Relaxed point defects in SrWO4 (I41/a)

Each is one defect in a periodic cell, named by the atoms that it adds and removes. Nearby atoms may have rearranged, and its site needn't be the most stable one. Unless it was free, the lattice is the bulk crystal's, which may come from another functional.

One W vacancy (O40Sr10W9, charge -6), loosely relaxed in r2SCAN:
59
Lattice="-8.1469 -2.7156 5.9648 -8.1469 -2.7156 -5.9648 2.7156 -8.1469 5.9648" pbc="T T T"
O -6.065 -2.819 -3.588
O -7.505 -5.205 -2.187
Sr -5.548 -6.743 -1.465
W -8.278 -3.85 -1.175
O -4.04 -4.763 -0.513
O -6.749 -3.18 -0.492
O -6.953 -8.73 -0.381
O -9.189 -5.259 -0.233
O -9.544 -7.643 0.533
O -12.181 -5.933 0.533
O -3.958 -2.086 0.465
O -3.969 -7.423 0.6
O -6.717 -6.028 0.617
O -1.461 -0.722 0.6
Sr -10.898 -9.516 1.37
W -13.52 -6.829 1.358
W -8.205 -6.748 1.359
Sr -10.827 -4.06 1.37
Sr -5.431 -9.504 1.488
W -2.675 -6.731 1.62
Sr -5.443 -4.037 1.608
W -2.756 -1.415 1.619
O -8.906 -10.79 2.361
O -1.955 -8.218 2.361
O -7.512 -8.041 2.378
O -3.57 -5.391 2.444
O -1.861 -2.753 2.446
O -12.849 -8.031 2.513
O -8.876 -5.545 2.513
O -6.733 -2.66 3.068
O -1.188 -5.746 3.214
O -4.245 -2.399 3.211
O -6.204 -11.024 3.36
O -4.656 -7.983 3.359
O -11.756 -10.823 3.467
O -10.172 -8.112 3.492
O -11.553 -5.465 3.491
O -6.072 -5.655 3.777
W -11.086 -12.351 4.152
W 0.221 -6.657 4.155
Sr -8.192 -9.62 4.444
Sr -2.67 -9.388 4.442
W -10.863 -6.788 4.472
Sr -8.031 -4.117 4.5
Sr -2.716 -4.072 4.472
W -5.299 -7.011 4.789
O -9.731 -11.577 5.165
O -1.133 -7.431 5.167
O -6.827 -7.682 5.473
O -9.539 -6.098 5.454
O -12.059 -12.993 5.582
O -4.389 -5.6 5.731
O -6.732 -10.918 5.874
O -4.128 -8.089 5.873
O -9.619 -8.776 6.431
O -6.861 -4.833 6.582
Sr -8.135 -6.823 7.573
O -6.847 -8.203 9.036
O -7.256 -10.901 9.435

One W vacancy (O40Sr10W9, charge -5, atomic moments summing to 0.8 μB), loosely relaxed in r2SCAN:
59
Lattice="-8.1469 -2.7156 5.9648 -8.1469 -2.7156 -5.9648 2.7156 -8.1469 5.9648" pbc="T T T"
O -6.072 -2.813 -3.578
O -7.515 -5.223 -2.191
Sr -5.543 -6.742 -1.468
W -8.257 -3.848 -1.196
O -4.034 -4.772 -0.512
O -6.738 -3.178 -0.504
O -6.929 -8.749 -0.39
O -9.195 -5.236 -0.245
O -9.523 -7.627 0.52
O -12.201 -5.949 0.521
O -3.965 -2.084 0.464
O -3.974 -7.429 0.592
O -6.722 -6.031 0.614
O -1.456 -0.716 0.593
Sr -10.876 -9.5 1.386
W -13.53 -6.827 1.376
W -8.194 -6.751 1.378
Sr -10.853 -4.076 1.392
Sr -5.43 -9.503 1.487
W -2.676 -6.74 1.602
Sr -5.427 -4.064 1.585
W -2.755 -1.405 1.602
O -8.903 -10.793 2.363
O -1.958 -8.214 2.364
O -7.504 -8.047 2.389
O -12.852 -8.038 2.514
O -8.873 -5.538 2.513
O -3.556 -5.412 2.459
O -1.876 -2.732 2.461
O -6.701 -2.656 3.058
O -1.168 -5.738 3.224
O -4.265 -2.406 3.221
O -6.181 -10.998 3.37
O -4.677 -8.007 3.37
O -11.755 -10.812 3.478
O -10.164 -8.107 3.489
O -11.562 -5.47 3.489
O -6.063 -5.64 3.773
W -11.087 -12.332 4.171
W 0.223 -6.675 4.173
Sr -8.195 -9.619 4.447
Sr -2.669 -9.388 4.447
W -10.863 -6.788 4.471
Sr -8.034 -4.119 4.498
Sr -2.718 -4.075 4.474
W -5.318 -7.013 4.771
O -9.713 -11.589 5.17
O -1.151 -7.419 5.172
O -6.837 -7.683 5.463
O -9.546 -6.089 5.454
O -12.082 -12.974 5.573
O -4.385 -5.621 5.721
O -6.727 -10.951 5.885
O -4.134 -8.06 5.882
O -9.612 -8.777 6.429
O -6.857 -4.83 6.579
Sr -8.152 -6.798 7.551
O -6.878 -8.205 9.025
O -7.256 -10.912 9.446

One interstitial Sr atom (O40Sr11W10, charge +2), loosely relaxed in r2SCAN:
61
Lattice="-8.1469 -2.7156 5.9648 -8.1469 -2.7156 -5.9648 2.7156 -8.1469 5.9648" pbc="T T T"
Sr -8.272 -4.329 -4.323
O -6.192 -3.025 -3.735
O -7.575 -5.487 -2.332
O -8.774 -2.977 -2.327
Sr -5.414 -6.756 -1.532
W -8.123 -4.201 -1.171
O -6.856 -8.64 -0.488
O -3.902 -4.839 -0.47
O -6.818 -3.292 -0.361
O -9.537 -4.846 -0.307
O -9.456 -7.62 0.45
O -7.041 -5.877 0.374
O -4.351 -2.108 0.42
O -4.114 -7.494 0.478
O -12.063 -5.974 0.464
W -3.12 -1.11 1.226
W -13.359 -6.887 1.256
W -8.219 -6.775 1.423
W -2.763 -6.831 1.447
Sr -10.938 -9.456 1.498
Sr -5.434 -9.255 1.458
Sr -5.357 -4.118 1.51
Sr -10.925 -4.005 1.559
O -2.296 -2.358 2.211
O -12.771 -8.087 2.426
O -2.072 -8.147 2.432
O -7.388 -8.032 2.383
O -3.382 -5.49 2.444
O -7.306 -2.669 2.432
O -9.141 -10.844 2.464
O -8.996 -5.554 2.471
O -6.203 -5.551 3.427
O -11.713 -11.002 3.479
O -10.042 -8.017 3.525
O -4.661 -7.975 3.493
O -4.719 -2.697 3.548
O -0.796 -5.7 3.585
O -11.597 -5.483 3.573
Sr -8.109 -4.088 4.27
Sr -8.151 -9.581 4.399
Sr -2.844 -9.579 4.376
Sr -2.672 -4.027 4.398
W -10.932 -12.261 4.488
W -10.777 -6.744 4.54
W -5.443 -6.737 4.518
W 0.023 -6.875 4.645
O -6.739 -7.608 5.398
O -12.194 -13.049 5.514
O -9.666 -11.463 5.463
O -4.156 -5.894 5.488
O -1.262 -7.741 5.641
O -9.501 -5.966 5.586
O -6.5 -4.984 6.211
O -9.588 -8.887 6.394
O -4.167 -8.672 6.386
O 1.08 -8.512 6.352
O -6.701 -10.233 6.491
W -5.347 -9.517 7.427
Sr -8.098 -7.383 7.422
O -6.113 -8.257 8.445
O -7.367 -10.776 9.524

One interstitial Sr atom (O40Sr11W10, charge +1, atomic moments summing to 0.9 μB), loosely relaxed in r2SCAN:
61
Lattice="-8.1469 -2.7156 5.9648 -8.1469 -2.7156 -5.9648 2.7156 -8.1469 5.9648" pbc="T T T"
Sr -8.189 -4.105 -4.088
O -6.046 -2.996 -3.751
O -7.588 -5.55 -2.317
Sr -5.49 -6.731 -1.551
W -8.132 -4.162 -1.108
O -6.874 -8.67 -0.498
O -3.884 -4.877 -0.496
O -9.65 -4.881 -0.408
O -6.682 -3.303 -0.424
O -9.476 -7.649 0.447
O -12.074 -6.002 0.404
O -7.07 -5.883 0.413
O -4.279 -2.159 0.395
O -4.112 -7.456 0.456
W -13.318 -6.938 1.243
W -3.039 -1.198 1.217
W -8.267 -6.773 1.43
W -2.74 -6.806 1.414
Sr -10.898 -9.516 1.502
Sr -5.445 -9.168 1.479
Sr -5.387 -4.13 1.496
Sr -10.943 -4.03 1.506
O -2.191 -2.442 2.188
O -9.078 -10.921 2.441
O -12.707 -8.106 2.438
O -2.106 -8.144 2.407
O -7.4 -8.001 2.398
O -3.37 -5.471 2.413
O -9.035 -5.543 2.477
O -7.31 -2.652 2.474
O -11.732 -10.992 3.463
O -10.023 -8.056 3.477
O -4.666 -7.921 3.537
O -11.624 -5.519 3.517
O -6.216 -5.521 3.495
O -4.718 -2.675 3.526
O -0.823 -5.723 3.563
O -6.028 -10.891 3.72
Sr -8.156 -4.094 4.327
Sr -8.093 -9.609 4.419
Sr -2.863 -9.605 4.369
Sr -2.635 -4.007 4.369
W -10.965 -12.258 4.472
W -10.79 -6.78 4.474
W 0.007 -6.894 4.613
W -5.471 -6.721 4.578
O -6.76 -7.612 5.446
O -12.23 -13.034 5.506
O -9.723 -11.443 5.462
O -9.533 -5.991 5.508
O -1.26 -7.761 5.614
O -4.202 -5.866 5.573
O 1.111 -8.573 6.314
O -6.573 -4.992 6.31
O -9.521 -8.871 6.415
O -4.178 -8.677 6.403
O -6.646 -10.34 6.479
W -5.368 -9.532 7.434
Sr -8.158 -7.191 7.464
O -6.185 -8.279 8.419
O -7.387 -10.799 9.491

One interstitial W atom (O40Sr10W11, charge +6), loosely relaxed in r2SCAN:
61
Lattice="-8.1469 -2.7156 5.9648 -8.1469 -2.7156 -5.9648 2.7156 -8.1469 5.9648" pbc="T T T"
O -6.381 -2.73 -3.477
O -9.423 -3.375 -2.627
O -7.367 -5.556 -2.346
O -12.034 -4.755 -2.27
W -8.245 -4.291 -1.487
Sr -5.456 -6.942 -1.413
O -3.898 -4.539 -0.668
O -14.768 -4.925 -0.629
O -7.084 -3.285 -0.61
O -6.925 -8.826 -0.459
O -9.397 -5.033 -0.375
O -12.42 -5.687 0.374
O -9.425 -7.778 0.524
O -4.146 -7.691 0.519
O -7.094 -6.066 0.652
O -1.584 -0.83 0.686
W -2.655 -4.08 0.826
O -3.784 -2.491 0.992
Sr -5.555 -9.583 1.434
Sr -5.848 -4.116 1.424
W -2.825 -7.084 1.511
Sr -10.743 -3.923 1.488
W -8.288 -6.97 1.608
W -13.467 -6.547 1.572
O -3.582 -5.281 2.004
W -2.661 -1.23 2.009
O -1.728 -3.208 2.139
O -8.954 -10.619 2.259
O -7.319 -8.133 2.549
O -7.532 -2.819 2.458
O -1.892 -8.123 2.56
O -12.485 -7.743 2.651
O -9.328 -5.875 2.736
O -4.33 -7.64 3.066
O -11.857 -5.406 3.1
O -10.096 -8.277 3.264
O -0.762 -5.598 3.434
O -6.26 -5.369 3.504
O -11.392 -10.998 3.663
W -10.945 -6.807 3.773
W -5.355 -6.692 4.276
Sr -2.708 -9.549 4.469
Sr -8.222 -9.385 4.544
W -0.067 -6.866 4.5
Sr -2.623 -4.186 4.546
Sr -8.186 -4.055 4.561
W -10.651 -12.143 4.753
O -6.489 -7.639 5.27
O -9.776 -6.25 5.291
O -4.161 -5.952 5.35
O -1.373 -7.666 5.422
O -9.878 -10.977 5.979
O -6.798 -10.126 6.46
O -4.019 -8.979 6.467
O -9.796 -8.481 6.616
O -6.473 -4.838 6.665
Sr -2.895 -6.931 7.337
W -5.383 -9.597 7.429
Sr -7.616 -6.94 7.495
O -5.867 -8.223 8.465
O -7.38 -10.849 9.52

One interstitial W atom (O40Sr10W11, charge +5, atomic moments summing to 0.9 μB), loosely relaxed in r2SCAN:
61
Lattice="-8.1469 -2.7156 5.9648 -8.1469 -2.7156 -5.9648 2.7156 -8.1469 5.9648" pbc="T T T"
O -6.378 -2.751 -3.463
O -9.393 -3.354 -2.624
O -7.365 -5.543 -2.352
O -12.099 -4.777 -2.28
W -8.243 -4.277 -1.487
Sr -5.442 -6.922 -1.422
O -3.902 -4.604 -0.673
O -14.783 -4.944 -0.635
O -7.079 -3.276 -0.597
O -6.902 -8.821 -0.457
O -9.406 -5.027 -0.385
O -12.422 -5.718 0.381
O -9.408 -7.764 0.511
O -4.142 -7.729 0.511
O -7.059 -6.043 0.63
O -1.532 -0.791 0.691
W -2.655 -4.102 0.879
O -3.769 -2.388 0.923
Sr -11.012 -9.63 1.384
Sr -5.78 -4.106 1.421
Sr -5.555 -9.592 1.46
W -2.829 -7.095 1.507
Sr -10.751 -3.943 1.492
W -8.266 -6.94 1.586
W -13.483 -6.579 1.569
W -2.66 -1.24 1.96
O -3.553 -5.365 2.094
O -1.803 -3.171 2.237
O -8.937 -10.623 2.299
O -7.5 -2.8 2.441
O -7.313 -8.101 2.554
O -1.894 -8.117 2.578
O -12.527 -7.778 2.628
O -9.281 -5.832 2.683
O -4.377 -7.723 3.088
O -11.853 -5.421 3.112
O -10.083 -8.239 3.256
O -0.731 -5.575 3.45
O -6.244 -5.379 3.494
O -11.416 -10.974 3.672
W -10.944 -6.8 3.835
W -5.369 -6.72 4.274
Sr -2.695 -9.549 4.477
Sr -8.235 -9.392 4.529
W -0.044 -6.854 4.501
Sr -8.187 -4.075 4.542
Sr -2.644 -4.184 4.554
W -10.677 -12.144 4.746
O -9.812 -6.185 5.248
O -6.52 -7.629 5.287
O -4.152 -5.993 5.336
O -1.351 -7.654 5.425
O -9.86 -11.013 5.974
O -6.796 -10.143 6.452
O -4.035 -8.943 6.456
O -9.819 -8.518 6.585
O -6.502 -4.847 6.645
W -5.388 -9.589 7.418
Sr -7.674 -6.922 7.5
O -5.902 -8.225 8.454
O -7.364 -10.835 9.51

O in place of one Sr atom (O41Sr9W10, charge +2), loosely relaxed in r2SCAN:
60
Lattice="-8.1469 -2.7156 5.9648 -8.1469 -2.7156 -5.9648 2.7156 -8.1469 5.9648" pbc="T T T"
O -6.122 -2.922 -3.469
O -7.348 -5.401 -2.568
W -8.133 -4.134 -1.537
Sr -5.482 -6.881 -1.432
O -3.763 -4.936 -0.664
O -7.016 -8.748 -0.562
O -14.648 -5.056 -0.506
O -9.401 -4.901 -0.531
O -6.822 -3.437 -0.521
O -3.922 -7.565 0.414
O -9.438 -7.54 0.52
O -4.064 -2.182 0.526
O -1.65 -0.619 0.456
O -12.183 -6.079 0.586
O -6.942 -6.183 0.709
Sr -10.859 -9.575 1.499
W -13.511 -6.824 1.478
W -2.72 -6.815 1.46
Sr -5.459 -4.097 1.47
Sr -10.917 -4.016 1.462
W -2.81 -1.386 1.527
W -8.307 -6.794 1.647
O -5.798 -8.198 2.4
O -3.575 -5.538 2.426
O -8.983 -5.346 2.39
O -8.991 -10.937 2.526
O -12.719 -8.058 2.48
O -2.053 -8.108 2.512
O -7.336 -2.589 2.54
O -1.918 -2.643 2.476
O -7.181 -8.062 2.738
O -9.677 -7.853 3.215
O -5.008 -7.696 3.364
O -0.921 -5.542 3.427
O -4.57 -2.616 3.375
O -11.706 -10.972 3.496
O -6.168 -10.958 3.527
O -11.566 -5.469 3.51
O -6.438 -5.382 3.546
W -10.698 -6.772 4.349
W -10.847 -12.269 4.419
W -0.12 -6.808 4.44
Sr -2.696 -4.051 4.435
Sr -8.109 -9.675 4.528
Sr -2.763 -9.566 4.478
Sr -8.305 -3.81 4.541
W -5.808 -6.316 4.917
O -9.575 -11.524 5.428
O -4.103 -6.087 5.355
O -9.498 -6.002 5.408
O -6.769 -7.692 5.499
O -1.391 -7.578 5.451
O -6.529 -5.12 6.265
O -4.172 -8.756 6.449
O -6.651 -10.349 6.484
O -9.529 -8.812 6.464
W -5.43 -9.504 7.478
Sr -8.244 -6.861 7.49
O -6.235 -8.206 8.419
O -7.452 -10.755 9.38

O in place of one Sr atom (O41Sr9W10, charge -2), loosely relaxed in r2SCAN:
60
Lattice="-8.1469 -2.7156 5.9648 -8.1469 -2.7156 -5.9648 2.7156 -8.1469 5.9648" pbc="T T T"
O -6.096 -2.949 -3.406
O -7.312 -5.468 -2.437
O -9.027 -3.221 -2.174
Sr -5.355 -6.886 -1.453
W -7.992 -4.297 -1.271
O -7.035 -8.575 -0.622
O -3.949 -4.839 -0.509
O -6.772 -3.217 -0.513
O -9.305 -5.142 -0.219
O -6.906 -5.716 0.26
O -3.838 -7.481 0.419
O -9.549 -7.584 0.522
O -12.239 -6.004 0.542
O -4.047 -2.149 0.478
O -1.584 -0.65 0.475
W -8.329 -6.454 1.206
Sr -10.785 -9.519 1.516
W -13.515 -6.85 1.489
W -2.667 -6.756 1.507
Sr -5.383 -4.075 1.481
Sr -10.934 -4.03 1.521
W -2.762 -1.439 1.515
O -7.42 -7.66 2.203
O -7.145 -9.03 2.264
O -3.505 -5.466 2.443
O -1.951 -2.775 2.406
O -12.745 -8.135 2.487
O -1.931 -8.082 2.488
O -8.944 -5.332 2.458
O -7.314 -2.615 2.496
O -9.012 -11.093 2.576
O -11.633 -10.945 3.434
O -0.889 -5.55 3.371
O -4.575 -2.68 3.408
O -10.027 -8.08 3.505
O -11.583 -5.51 3.487
O -4.613 -7.871 3.577
O -6.187 -5.391 3.561
W -10.754 -12.213 4.372
Sr -8.035 -9.577 4.45
Sr -2.79 -9.484 4.403
W -0.073 -6.771 4.416
W -10.814 -6.794 4.468
Sr -2.759 -4.104 4.459
W -5.451 -6.684 4.563
Sr -8.141 -3.95 4.571
O -11.971 -13.005 5.36
O -9.476 -11.483 5.403
O -1.352 -7.539 5.417
O -9.534 -6.017 5.446
O -6.745 -7.573 5.451
O -4.179 -5.925 5.597
O -6.664 -10.334 6.507
O -9.504 -8.74 6.486
O -4.164 -8.706 6.465
O -6.689 -4.882 6.467
Sr -8.132 -6.783 7.443
W -5.405 -9.506 7.474
O -6.211 -8.233 8.442
O -7.351 -10.756 9.445

O in place of one Sr atom (O41Sr9W10, charge -4), loosely relaxed in r2SCAN:
60
Lattice="-8.1469 -2.7156 5.9648 -8.1469 -2.7156 -5.9648 2.7156 -8.1469 5.9648" pbc="T T T"
O -6.101 -2.881 -3.403
O -7.353 -5.504 -2.366
O -8.784 -3.033 -2.103
Sr -5.386 -6.9 -1.384
W -7.983 -4.284 -1.207
O -6.992 -8.68 -0.565
O -3.898 -4.794 -0.453
O -6.654 -3.369 -0.415
O -9.341 -5.066 -0.257
O -6.888 -5.877 0.435
O -3.869 -7.426 0.544
O -4.171 -1.941 0.55
O -12.193 -6.046 0.611
O -9.47 -7.586 0.717
W -2.728 -0.999 1.312
W -13.545 -6.812 1.511
W -8.182 -6.609 1.497
Sr -10.889 -4.027 1.485
Sr -5.234 -3.964 1.55
Sr -10.924 -9.579 1.553
W -2.614 -6.769 1.575
O -7.518 -10.266 1.829
O -1.761 -2.296 2.076
O -12.831 -8.105 2.533
O -1.892 -8.128 2.524
O -3.378 -5.443 2.533
O -8.925 -5.317 2.499
O -7.258 -2.595 2.468
O -7.355 -7.637 2.646
O -9.494 -11.313 2.676
O -11.786 -10.913 3.522
O -10.09 -8.11 3.494
O -0.752 -5.597 3.468
O -11.576 -5.496 3.5
O -6.147 -5.34 3.548
O -4.613 -7.897 3.566
O -4.44 -2.841 3.593
W -10.624 -12.161 4.241
Sr -7.99 -9.599 4.171
Sr -2.785 -9.501 4.496
W 0.009 -6.926 4.471
W -10.79 -6.779 4.469
W -5.488 -6.697 4.521
Sr -8.073 -3.876 4.501
Sr -2.648 -4.202 4.601
O -11.853 -12.971 5.257
O -1.535 -7.395 5.347
O -9.471 -11.415 5.412
O -6.787 -7.531 5.435
O -9.443 -6.062 5.38
O 0.649 -8.739 5.542
O -4.262 -5.946 5.611
O -6.671 -10.295 6.448
O -9.478 -8.76 6.523
O -4.277 -8.737 6.46
O -6.751 -4.804 6.5
W -5.488 -9.498 7.529
Sr -8.162 -6.755 7.464
O -6.202 -8.088 8.382
O -7.198 -10.545 9.135

O in place of one Sr atom (O41Sr9W10, charge +1, atomic moments summing to 0.9 μB), loosely relaxed in r2SCAN:
60
Lattice="-8.1469 -2.7156 5.9648 -8.1469 -2.7156 -5.9648 2.7156 -8.1469 5.9648" pbc="T T T"
O -6.098 -2.902 -3.459
O -7.329 -5.392 -2.568
W -8.119 -4.125 -1.542
Sr -5.475 -6.894 -1.435
O -3.753 -4.933 -0.68
O -7 -8.75 -0.551
O -14.665 -5.052 -0.48
O -9.395 -4.89 -0.54
O -6.806 -3.437 -0.523
O -3.917 -7.558 0.404
O -9.454 -7.526 0.512
O -4.053 -2.179 0.53
O -1.62 -0.617 0.456
O -12.187 -6.08 0.581
O -6.939 -6.189 0.722
Sr -10.855 -9.603 1.5
W -13.511 -6.814 1.484
W -2.728 -6.806 1.462
Sr -5.447 -4.089 1.477
Sr -10.929 -3.99 1.468
W -2.79 -1.374 1.523
W -8.316 -6.796 1.64
O -5.811 -8.237 2.394
O -3.573 -5.515 2.395
O -8.995 -5.352 2.388
O -8.98 -10.938 2.521
O -12.711 -8.051 2.471
O -2.08 -8.105 2.52
O -7.351 -2.599 2.524
O -1.913 -2.629 2.473
O -7.196 -8.097 2.721
O -9.673 -7.863 3.208
O -5.043 -7.733 3.351
O -4.607 -2.643 3.406
O -11.698 -10.978 3.507
O -6.139 -10.945 3.519
O -11.553 -5.465 3.511
O -0.904 -5.527 3.457
O -6.456 -5.398 3.546
W -10.682 -6.771 4.343
W -10.854 -12.277 4.435
Sr -2.703 -4.05 4.399
Sr -8.116 -9.7 4.521
Sr -2.735 -9.56 4.492
W -0.118 -6.799 4.456
Sr -8.313 -3.79 4.53
W -5.845 -6.292 4.946
O -4.127 -6.098 5.339
O -9.56 -11.543 5.427
O -9.477 -6.008 5.401
O -6.772 -7.696 5.488
O -1.39 -7.572 5.462
O -6.557 -5.108 6.287
O -4.173 -8.764 6.434
O -6.667 -10.338 6.487
O -9.511 -8.824 6.473
W -5.432 -9.505 7.469
Sr -8.263 -6.868 7.518
O -6.219 -8.19 8.402
O -7.463 -10.748 9.387

O in place of one Sr atom (O41Sr9W10, charge -1, atomic moments summing to 0.8 μB), loosely relaxed in r2SCAN:
60
Lattice="-8.1469 -2.7156 5.9648 -8.1469 -2.7156 -5.9648 2.7156 -8.1469 5.9648" pbc="T T T"
O -6.138 -2.948 -3.394
O -7.321 -5.451 -2.424
O -8.992 -3.082 -2.296
Sr -5.333 -6.883 -1.475
W -8.041 -4.21 -1.372
O -7.043 -8.558 -0.614
O -3.961 -4.828 -0.505
O -6.779 -3.293 -0.509
O -9.213 -5.133 -0.234
O -3.826 -7.521 0.41
O -6.777 -5.906 0.404
O -9.502 -7.596 0.498
O -12.242 -6.001 0.539
O -4.032 -2.095 0.511
O -1.537 -0.62 0.492
W -8.293 -6.476 1.165
Sr -10.844 -9.545 1.498
W -13.535 -6.83 1.486
W -2.672 -6.772 1.505
Sr -10.941 -4.022 1.526
Sr -5.365 -4.045 1.51
W -2.736 -1.38 1.53
O -7.245 -8.996 2.038
O -3.531 -5.5 2.449
O -8.9 -5.409 2.422
O -8.935 -10.959 2.536
O -12.769 -8.124 2.472
O -1.936 -8.083 2.5
O -7.411 -7.73 2.467
O -1.942 -2.707 2.463
O -7.338 -2.636 2.487
O -0.894 -5.545 3.373
O -4.588 -2.624 3.444
O -11.614 -10.955 3.46
O -10.046 -8.08 3.486
O -4.696 -7.958 3.543
O -11.58 -5.503 3.485
O -6.223 -5.426 3.537
Sr -2.78 -9.486 4.412
W -0.066 -6.765 4.405
Sr -2.78 -4.115 4.439
W -10.775 -12.201 4.451
Sr -8.061 -9.525 4.481
W -10.825 -6.795 4.466
W -5.468 -6.72 4.532
Sr -8.13 -3.943 4.586
O -11.996 -12.999 5.433
O -9.457 -11.454 5.427
O -1.331 -7.529 5.421
O -9.533 -6.019 5.428
O -6.735 -7.58 5.485
O -4.172 -5.966 5.532
O -6.662 -10.37 6.466
O -9.513 -8.737 6.488
O -4.166 -8.746 6.468
O -6.692 -4.878 6.466
Sr -8.142 -6.77 7.449
W -5.427 -9.529 7.464
O -6.221 -8.255 8.437
O -7.343 -10.759 9.441

O in place of one Sr atom (O41Sr9W10, charge -3, atomic moments summing to 0.9 μB), loosely relaxed in r2SCAN:
60
Lattice="-8.1469 -2.7156 5.9648 -8.1469 -2.7156 -5.9648 2.7156 -8.1469 5.9648" pbc="T T T"
O -6.112 -2.996 -3.388
O -7.36 -5.502 -2.442
W -8.135 -4.157 -1.524
Sr -5.421 -6.913 -1.429
O -6.984 -8.754 -0.713
O -9.453 -4.893 -0.566
O -4.012 -4.853 -0.556
O -6.87 -3.382 -0.503
O -3.808 -7.508 0.39
O -1.625 -0.684 0.404
O -12.278 -6.035 0.524
O -4.048 -2.211 0.474
O -9.487 -7.433 0.591
O -6.824 -6.161 0.66
Sr -10.818 -4.135 1.439
Sr -10.775 -9.483 1.467
W -13.553 -6.884 1.47
W -2.63 -6.779 1.468
Sr -5.469 -4.118 1.501
W -2.775 -1.447 1.492
W -8.125 -6.877 1.664
O -7.672 -8.678 2.007
O -3.452 -5.451 2.356
O -1.899 -2.708 2.438
O -7.398 -2.591 2.422
O -8.993 -11.047 2.51
O -12.792 -8.175 2.456
O -1.897 -8.098 2.471
O -8.905 -5.419 2.461
O -0.883 -5.576 3.342
O -4.541 -2.601 3.327
O -11.608 -10.88 3.442
O -7.316 -7.198 3.442
O -6.18 -11.055 3.456
O -10.083 -8.032 3.453
O -11.612 -5.48 3.495
O -4.585 -7.842 3.567
O -5.99 -5.134 3.737
W -10.741 -12.18 4.34
W -0.082 -6.857 4.334
Sr -7.991 -9.481 4.355
Sr -2.807 -9.518 4.393
W -10.86 -6.779 4.466
Sr -2.757 -4.123 4.464
Sr -8.144 -3.987 4.496
W -5.505 -6.7 4.551
O -11.959 -13.015 5.295
O -9.46 -11.47 5.378
O -1.364 -7.559 5.384
O -9.574 -6.053 5.474
O -4.182 -5.98 5.576
O -6.457 -7.67 5.783
O -6.666 -10.329 6.403
O -9.476 -8.764 6.431
O -4.02 -8.781 6.489
O -6.764 -4.881 6.484
W -5.423 -9.464 7.373
Sr -8.128 -6.814 7.451
O -6.206 -8.274 8.461
O -7.4 -10.871 9.374

O in place of one W atom (O41Sr10W9, charge +2), loosely relaxed in r2SCAN:
60
Lattice="-8.1469 -2.7156 5.9648 -8.1469 -2.7156 -5.9648 2.7156 -8.1469 5.9648" pbc="T T T"
O -6.255 -2.842 -3.472
O -7.494 -5.335 -2.516
Sr -5.574 -6.776 -1.498
W -8.155 -4.029 -1.492
O -3.967 -4.905 -0.608
O -9.444 -4.715 -0.456
O -6.837 -3.294 -0.51
O -6.864 -8.87 -0.404
O -4.067 -2.116 0.448
O -9.432 -7.529 0.493
O -4 -7.523 0.526
O -12.316 -6.05 0.495
O -6.904 -6.041 0.471
O -1.453 -0.642 0.545
Sr -5.324 -4.254 1.352
Sr -10.853 -9.46 1.487
W -13.59 -6.81 1.499
W -8.162 -6.781 1.508
W -2.673 -6.799 1.475
Sr -10.891 -4.118 1.498
W -2.799 -1.363 1.469
Sr -5.45 -9.51 1.569
O -1.867 -8.075 2.448
O -9.033 -10.953 2.452
O -12.874 -8.135 2.47
O -7.369 -8.046 2.496
O -8.89 -5.453 2.468
O -3.368 -5.509 2.502
O -2.104 -2.643 2.51
O -6.236 -2.61 2.988
O -10.039 -8.031 3.377
O -11.706 -5.561 3.368
O -6.145 -5.547 3.449
O -0.699 -5.481 3.406
O -4.79 -2.695 3.396
O -6.246 -10.88 3.548
O -4.634 -8.104 3.51
O -11.778 -10.75 3.576
W -11.045 -12.12 4.438
Sr -8.208 -9.488 4.401
Sr -2.678 -9.535 4.388
W 0.144 -6.903 4.44
W -10.877 -6.797 4.366
W -5.449 -6.839 4.47
Sr -8.045 -4.111 4.467
Sr -2.734 -4.068 4.533
O -9.61 -11.527 5.328
O -1.281 -7.508 5.337
O -9.647 -5.975 5.368
O -12.187 -12.872 5.549
O -6.757 -7.591 5.455
O -4.166 -6.119 5.494
O -9.542 -8.769 6.422
O -6.701 -4.838 6.432
O -4.446 -8.771 6.508
O -6.132 -10.143 6.617
O -5.265 -9.448 7.263
Sr -8.289 -6.632 7.323
O -7.394 -8.295 8.952
O -7.289 -10.996 9.542

O in place of one W atom (O41Sr10W9, charge -2), loosely relaxed in r2SCAN:
60
Lattice="-8.1469 -2.7156 5.9648 -8.1469 -2.7156 -5.9648 2.7156 -8.1469 5.9648" pbc="T T T"
O -6.124 -2.913 -3.554
O -7.406 -5.405 -2.44
Sr -5.471 -6.879 -1.543
W -8.086 -4.065 -1.475
O -4.058 -4.89 -0.507
O -9.4 -4.748 -0.468
O -6.776 -3.32 -0.521
O -6.877 -8.74 -0.4
O -3.956 -7.589 0.439
O -9.491 -7.474 0.542
O -6.855 -6.052 0.502
O -12.302 -5.85 0.493
O -4.022 -2.11 0.477
O -1.37 -0.641 0.547
Sr -10.894 -9.517 1.342
W -13.517 -6.883 1.359
Sr -5.375 -9.526 1.498
W -8.122 -6.85 1.498
W -2.745 -6.805 1.508
Sr -5.474 -4.149 1.531
W -2.718 -1.361 1.463
Sr -10.837 -4.125 1.574
O -7.633 -2.553 2.333
O -8.899 -10.922 2.441
O -7.417 -8.201 2.422
O -1.893 -8.086 2.437
O -3.446 -5.417 2.391
O -12.795 -8.096 2.475
O -8.839 -5.576 2.534
O -1.983 -2.616 2.505
O -4.575 -7.882 3.266
O -11.637 -10.905 3.449
O -4.755 -2.594 3.398
O -6.125 -10.887 3.538
O -10.105 -8.112 3.514
O -11.614 -5.55 3.511
O -0.918 -5.455 3.548
O -6.046 -5.583 3.641
W 0.178 -6.73 4.316
W -10.876 -12.177 4.443
Sr -2.725 -9.417 4.433
Sr -8.128 -9.503 4.469
W -10.893 -6.844 4.503
Sr -8.081 -4.207 4.501
Sr -2.774 -4.035 4.489
W -5.264 -6.945 4.705
O -1.152 -7.466 5.331
O -12.169 -12.976 5.395
O -9.529 -11.453 5.384
O -6.825 -7.582 5.36
O -9.638 -6.07 5.524
O -4.37 -5.567 5.676
O -4.19 -8.069 5.815
O -9.607 -8.799 6.454
O -6.847 -4.853 6.557
O -6.544 -10.362 6.812
Sr -8.151 -6.889 7.481
O -5.622 -9.786 7.6
O -6.772 -8.521 8.846
O -7.346 -11 9.574
